Relaxed structures: P213 CoSi(110) on Fm-3m TiN(100)

2 cells of CoSi(110) on 6 of TiN(100), with [1-10] along [011]; the film is strained by +2.6% and −3.3% in the plane and +0.4% along its normal. The learned potential PET-MAD placed the film on the substrate, for up to three pairs of terminations. DFT then relaxed up to 6 Å on each side of the interface, with the rest of the substrate held and the rest of the film rigid, and the same atoms of each slab alone.

The interface (32 Co, 36 N, 32 Si and 36 Ti atoms), relaxed in r2SCAN+rVV10:
136
Lattice="5.9858 0 0 0 8.9787 0 0 0 38.4" pbc="T T F"
N 0.001 0 7.106
N 2.994 0 7.106
N 0.001 2.993 7.106
N 2.994 2.993 7.106
N 0.001 5.985 7.106
N 2.994 5.985 7.106
Ti 1.496 1.494 7.288
Ti 4.489 1.494 7.288
Ti 1.496 4.487 7.288
Ti 4.489 4.487 7.288
Ti 1.496 7.48 7.288
Ti 4.489 7.48 7.288
N 1.496 1.495 9.269
N 4.489 1.495 9.269
Ti 2.991 2.991 9.289
Ti 5.984 2.991 9.289
N 1.496 4.488 9.269
N 4.489 4.488 9.269
Ti 2.991 5.984 9.289
Ti 5.984 5.984 9.289
N 1.496 7.481 9.269
N 4.489 7.481 9.269
Ti 2.991 8.977 9.289
Ti 5.984 8.977 9.289
Ti 1.494 1.496 11.369
Ti 4.487 1.496 11.369
N -0.001 2.992 11.399
N 2.992 2.992 11.399
Ti 1.494 4.489 11.369
Ti 4.487 4.489 11.369
N -0.001 5.984 11.399
N 2.992 5.984 11.399
Ti 1.494 7.482 11.369
Ti 4.487 7.482 11.369
N -0.001 8.977 11.399
N 2.992 8.977 11.399
Ti 2.994 0.011 13.528
Ti 5.976 0.004 13.511
N 1.492 1.492 13.496
N 4.485 1.494 13.499
Ti 2.984 2.982 13.515
Ti 5.978 2.977 13.506
N 1.493 4.493 13.455
N 4.484 4.486 13.486
Ti 2.997 5.999 13.495
Ti 5.976 5.992 13.505
N 1.492 7.485 13.474
N 4.482 7.489 13.488
Ti 1.503 4.495 15.537
Ti 1.479 1.465 15.631
Ti 4.484 1.505 15.64
N 2.985 2.989 15.625
N 5.981 2.994 15.596
Ti 4.471 4.496 15.589
N 2.99 5.991 15.63
N 5.982 5.989 15.556
Ti 1.5 7.488 15.575
Ti 4.477 7.478 15.625
N 2.988 8.977 15.675
N 5.968 8.975 15.65
Ti 0.088 3.086 17.637
N 1.519 4.486 17.628
Ti 0.076 5.926 17.576
N 1.494 7.491 17.65
N 4.467 1.563 17.708
Ti 2.934 3.076 17.665
N 4.498 4.496 17.679
N 1.456 1.477 17.82
Ti 2.894 5.95 17.776
N 4.468 7.396 17.761
Ti 0.024 8.896 17.779
Ti 2.924 8.949 17.762
Si 4.537 2.028 19.49
Co 4.897 4.383 19.564
Si 4.618 7.015 19.565
Si 1.091 1.386 19.791
Si 0.864 5.834 20.114
Co 5.208 0.101 20.239
Co 1.404 3.549 20.617
Co 1.454 8.089 20.706
Co 3.034 5.916 20.792
Co 3 1.34 20.895
Si 3.51 3.717 21.373
Si 3.525 8.191 21.548
Co 5.311 2.361 21.602
Co 5.391 6.841 21.661
Si 5.938 4.542 22.067
Si 0.043 0.055 22.251
Si 1.512 2.302 22.501
Si 1.548 6.78 22.523
Si 3.929 1.48 23.117
Co 2.128 4.59 23.057
Si 3.93 5.93 23.097
Co 2.146 0.119 23.152
Co 4.483 3.66 23.74
Co 4.487 8.116 23.785
Co 0.015 1.43 24.049
Co 0.024 5.885 24.016
Co 2.374 2.372 24.645
Si 0.567 3.723 24.638
Co 2.378 6.834 24.647
Si 0.573 8.195 24.671
Si 2.994 0.065 25.254
Si 2.994 4.554 25.254
Si 4.507 2.306 25.639
Si 4.507 6.795 25.639
Co 5.129 0.114 26.212
Si 0.941 1.475 26.216
Co 5.129 4.604 26.212
Si 0.941 5.964 26.216
Co 1.499 3.651 26.849
Co 1.499 8.141 26.849
Co 3.012 1.401 27.1
Co 3.012 5.89 27.1
Co 5.362 2.359 27.741
Co 5.362 6.849 27.741
Si 3.58 3.713 27.761
Si 3.58 8.202 27.761
Si 5.965 0.063 28.348
Si 5.965 4.552 28.348
Si 1.525 2.301 28.708
Si 1.525 6.79 28.708
Co 2.143 0.11 29.219
Co 2.143 4.599 29.219
Si 3.973 1.482 29.432
Si 3.973 5.972 29.432
Co 4.475 3.675 29.952
Co 4.475 8.164 29.952
Co 0.08 1.377 30.155
Co 0.08 5.866 30.155
Co 2.377 2.385 30.787
Si 0.544 3.665 30.808
Co 2.377 6.875 30.787
Si 0.544 8.155 30.808
Si 2.882 0.128 31.354
Si 2.882 4.618 31.354

The strained slab of P213 CoSi(110) alone (32 Co and 32 Si atoms), relaxed in r2SCAN+rVV10:
64
Lattice="5.9858 0 0 0 8.9787 0 0 0 25.6" pbc="T T F"
Si 4.606 2.386 6.835
Si 4.606 6.876 6.835
Co 5.095 0.158 7.427
Si 0.958 1.421 7.363
Co 5.095 4.648 7.427
Si 0.958 5.91 7.363
Co 1.4 3.609 8.048
Co 1.4 8.098 8.048
Co 3.004 1.435 8.248
Co 3.004 5.924 8.248
Si 3.495 3.74 8.797
Si 3.495 8.23 8.797
Co 5.331 2.361 8.986
Co 5.331 6.85 8.986
Si 5.951 0.071 9.506
Si 5.951 4.561 9.506
Si 1.507 2.311 9.871
Si 1.507 6.801 9.871
Co 2.106 0.123 10.482
Si 3.9 1.471 10.462
Co 2.106 4.613 10.482
Si 3.9 5.961 10.462
Co 4.458 3.649 11.112
Co 4.458 8.138 11.112
Co 5.976 1.417 11.386
Co 5.976 5.907 11.386
Co 2.343 2.366 12.003
Si 0.539 3.724 12.013
Co 2.343 6.855 12.003
Si 0.539 8.213 12.013
Si 2.965 0.07 12.611
Si 2.965 4.559 12.611
Si 4.478 2.312 12.996
Si 4.478 6.801 12.996
Co 5.1 0.12 13.569
Si 0.911 1.481 13.573
Co 5.1 4.609 13.569
Si 0.911 5.97 13.573
Co 1.47 3.657 14.206
Co 1.47 8.146 14.206
Co 2.983 1.406 14.457
Co 2.983 5.896 14.457
Co 5.333 2.365 15.098
Si 3.551 3.718 15.118
Co 5.333 6.854 15.098
Si 3.551 8.207 15.118
Si 5.936 0.069 15.705
Si 5.936 4.558 15.705
Si 1.496 2.306 16.065
Si 1.496 6.796 16.065
Co 2.114 0.115 16.576
Co 2.114 4.605 16.576
Si 3.944 1.488 16.789
Si 3.944 5.977 16.789
Co 4.446 3.681 17.309
Co 4.446 8.17 17.309
Co 0.051 1.382 17.513
Co 0.051 5.872 17.513
Co 2.347 2.391 18.144
Co 2.347 6.88 18.144
Si 0.515 3.671 18.165
Si 0.515 8.16 18.165
Si 2.852 0.134 18.711
Si 2.852 4.623 18.711
